Relaxed surfaces of La7YZr6N14 (R-3)

Miller indices refer to the conventional cell with roughly a = 9.0 Å, c = 17.7 Å. A slab's termination, or an adsorbate's site, needn't be the most stable one. Unless it was free, the lattice is the bulk crystal's, which may come from another functional.

A (3-1-24) slab (35 La, 70 N, 5 Y and 30 Zr atoms), relaxed in r2SCAN:
140
Lattice="7.8637 0 0 -2.5211 21.5361 0 0 0 25.8189" pbc="T T F"
La 1.25 2.478 7.93
La -0.228 5.545 7.938
La 6.082 8.601 7.897
La 4.723 11.781 7.942
La 3.159 14.823 7.916
La 1.681 17.905 7.949
N 0.123 0.075 8.045
N 5.053 6.181 8.035
N 3.684 9.181 7.984
Y 1.425 10.167 8.035
N 2.062 12.547 8.033
La 0.19 20.95 7.967
N 3.728 1.786 8.15
N 6.509 3.117 8.059
N 2.257 4.849 8.135
N 0.757 7.817 8.128
N -0.821 11.088 8.127
N 5.643 14.117 8.147
N 0.571 15.483 8.053
N 4.176 17.217 8.05
N -0.893 18.547 8.072
Zr 5.873 0.932 8.246
Zr 4.406 3.989 8.24
Zr 2.926 7.04 8.214
Zr -0.05 13.301 8.238
Zr -1.532 16.345 8.233
Zr 4.83 19.417 8.234
N 2.665 20.264 8.16
N 5.761 0.882 10.301
N 4.284 3.951 10.295
N 2.803 7.033 10.27
N 1.275 10.087 10.303
N -0.163 13.2 10.291
N -1.589 16.239 10.279
N 4.72 19.426 10.283
N 1.492 2.613 10.394
Zr 0.637 7.915 10.43
N 6.37 8.763 10.449
Zr -0.826 10.941 10.441
La 0.462 0.223 10.549
Zr 3.599 1.723 10.482
La 6.842 3.299 10.542
Zr 2.106 4.816 10.467
N -0.005 5.67 10.468
La 5.37 6.372 10.528
La 3.854 9.458 10.477
N 4.887 11.853 10.471
La 2.372 12.5 10.523
Zr 5.51 14.045 10.484
N 3.399 14.817 10.478
Y 4.042 17.121 10.488
N 1.835 18.046 10.491
Zr 2.541 20.187 10.501
N 0.438 21.066 10.503
La 0.913 15.611 10.558
La -0.596 18.694 10.567
N 3.614 1.656 12.688
N 2.053 4.876 12.671
N 0.565 7.863 12.665
N -0.914 10.939 12.676
N 5.461 14.014 12.708
N 2.499 20.149 12.723
N 3.941 17.061 12.83
La 6.091 1.025 12.921
Y 1.411 2.576 12.909
La 4.594 4.128 12.898
Zr -0.067 5.665 12.892
La 3.121 7.21 12.87
Zr 6.313 8.742 12.861
La 1.628 10.272 12.883
Zr 4.827 11.808 12.869
La 0.15 13.344 12.909
Zr 3.337 14.88 12.95
La -1.328 16.417 12.936
La 5.043 19.478 12.948
Zr 0.367 21.023 12.927
N 4.223 9.627 12.988
Zr 1.851 17.947 12.958
N 0.768 0.276 13.147
N 7.071 3.496 13.131
N 5.665 6.54 13.096
N 2.703 12.674 13.111
N 1.215 15.749 13.143
N -0.264 18.826 13.154
La 3.843 1.853 15.277
Zr 7.086 3.43 15.337
La 2.359 4.929 15.27
N -0.137 5.623 15.316
Zr 5.623 6.502 15.318
La 0.897 7.994 15.252
N 6.329 8.642 15.328
Y 4.122 9.568 15.331
La -0.612 11.078 15.261
N 4.765 11.872 15.341
Zr 2.654 12.644 15.335
La 5.793 14.189 15.296
N 3.277 14.836 15.348
La 4.31 17.23 15.342
La 2.794 20.317 15.291
Zr 0.716 0.336 15.352
N 1.33 2.539 15.425
Zr 1.127 15.747 15.378
N 1.795 17.926 15.37
Zr -0.336 18.774 15.389
N 0.306 21.019 15.351
N 6.401 1.201 15.524
N 4.925 4.27 15.517
N 3.444 7.262 15.536
N 1.889 10.449 15.54
N 0.464 13.488 15.527
N -0.975 16.602 15.516
N 5.361 19.656 15.549
Zr 6.279 1.164 17.579
Zr 4.813 4.221 17.573
Zr 3.334 7.271 17.585
Zr 1.832 10.343 17.586
Zr 0.35 13.388 17.581
Zr 5.238 19.648 17.605
N 0.565 0.304 17.684
N 6.957 3.367 17.669
N 5.499 6.425 17.659
N 1.193 8.141 17.747
N 2.521 12.572 17.672
N 1.122 15.6 17.692
N -0.456 18.871 17.691
N 4.177 2.035 17.76
N 2.698 5.078 17.774
N 3.988 9.472 17.768
N -0.27 11.205 17.765
N 6.103 14.142 17.786
Y -1.125 16.521 17.784
N 4.48 17.508 17.834
N 3.111 20.507 17.784
La 1.571 2.675 17.888
La 0.11 5.739 17.851
La 6.483 8.784 17.87
La 5.005 11.865 17.903
La 3.441 14.907 17.877
La 2.082 18.088 17.922
La 0.528 21.144 17.881

A (2-1-13) slab (21 La, 42 N, 3 Y and 18 Zr atoms), relaxed in r2SCAN with the first 32 atoms held:
84
Lattice="7.8637 0 0 2.6713 14.7658 0 0 0 26.1502" pbc="T T F"
N 4.186 7.429 11.086
N 6.966 8.774 11.131
La 1.621 8.081 11.163
Zr 4.823 9.601 11.404
N 5.49 11.811 11.632
N 2.674 10.417 11.695
La 8.014 11.114 11.664
Zr 3.342 12.627 11.924
N 1.307 0.034 12.242
N 9.062 13.454 12.197
La 6.543 14.147 12.164
Zr 7.044 0.898 12.434
N 4.908 1.726 12.719
La 2.374 2.403 12.699
N 7.716 3.1 12.661
Zr 5.567 3.927 12.94
N 6.314 6.098 13.131
N 3.418 4.654 13.228
La 8.762 5.434 13.195
Y 4.082 6.966 13.455
La 7.266 8.498 13.716
N 4.746 9.278 13.683
N 1.85 7.834 13.78
Zr 2.598 10.005 13.971
La 5.79 11.529 14.212
N 3.256 12.206 14.192
N 8.312 10.832 14.25
Zr 8.984 13.034 14.477
N 6.966 0.478 14.714
N 6.857 13.898 14.669
La 4.293 14.551 14.747
Zr 4.823 1.305 14.987
Zr 1.943 3.535 8.006
La 5.62 4.714 8.021
N 7.879 4.174 8.179
N 2.712 5.397 8.206
Zr 8.507 6.296 8.631
N 6.371 6.973 8.622
La 3.922 7.703 8.571
N 9.138 8.393 8.716
Zr 7.048 9.198 9.076
La 2.426 10.716 9.065
N 4.912 9.992 9.157
N 7.692 11.327 9.209
La 8.75 13.735 9.52
Zr 5.589 12.159 9.568
N 3.417 12.914 9.671
N 6.332 14.211 9.703
Y 1.414 0.395 9.916
N 2.021 2.785 9.929
La 4.651 1.953 10.101
N 7.051 1.327 10.218
Zr 7.739 3.453 10.437
N 5.661 4.334 10.542
N 8.434 5.795 10.649
La 3.182 5.042 10.695
Zr 6.268 6.535 10.945
La 7.939 2.818 15.162
N 2.667 2.145 15.284
N 5.464 3.519 15.293
Zr 3.387 4.337 15.445
N 1.138 5.143 15.756
La 6.492 5.915 15.792
N 4.008 6.5 15.976
Zr 1.789 7.485 16.144
N 7.595 8.352 16.145
N 2.5 9.624 16.244
La 5.068 8.955 16.288
Zr 8.214 10.446 16.312
N 6.125 11.15 16.668
N 8.993 12.591 16.709
La 3.467 11.846 16.784
Y 6.738 13.456 16.965
N 4.751 0.954 17.193
N 4.51 14.402 17.225
Zr 2.526 1.755 17.322
La 7.284 0.138 17.354
N 0.478 2.444 17.627
N 3.261 3.89 17.774
Zr 0.998 4.748 17.79
La 5.711 3.086 17.979
N 6.766 5.109 17.973
N 1.905 6.621 18.11
La 3.991 6.074 18.402
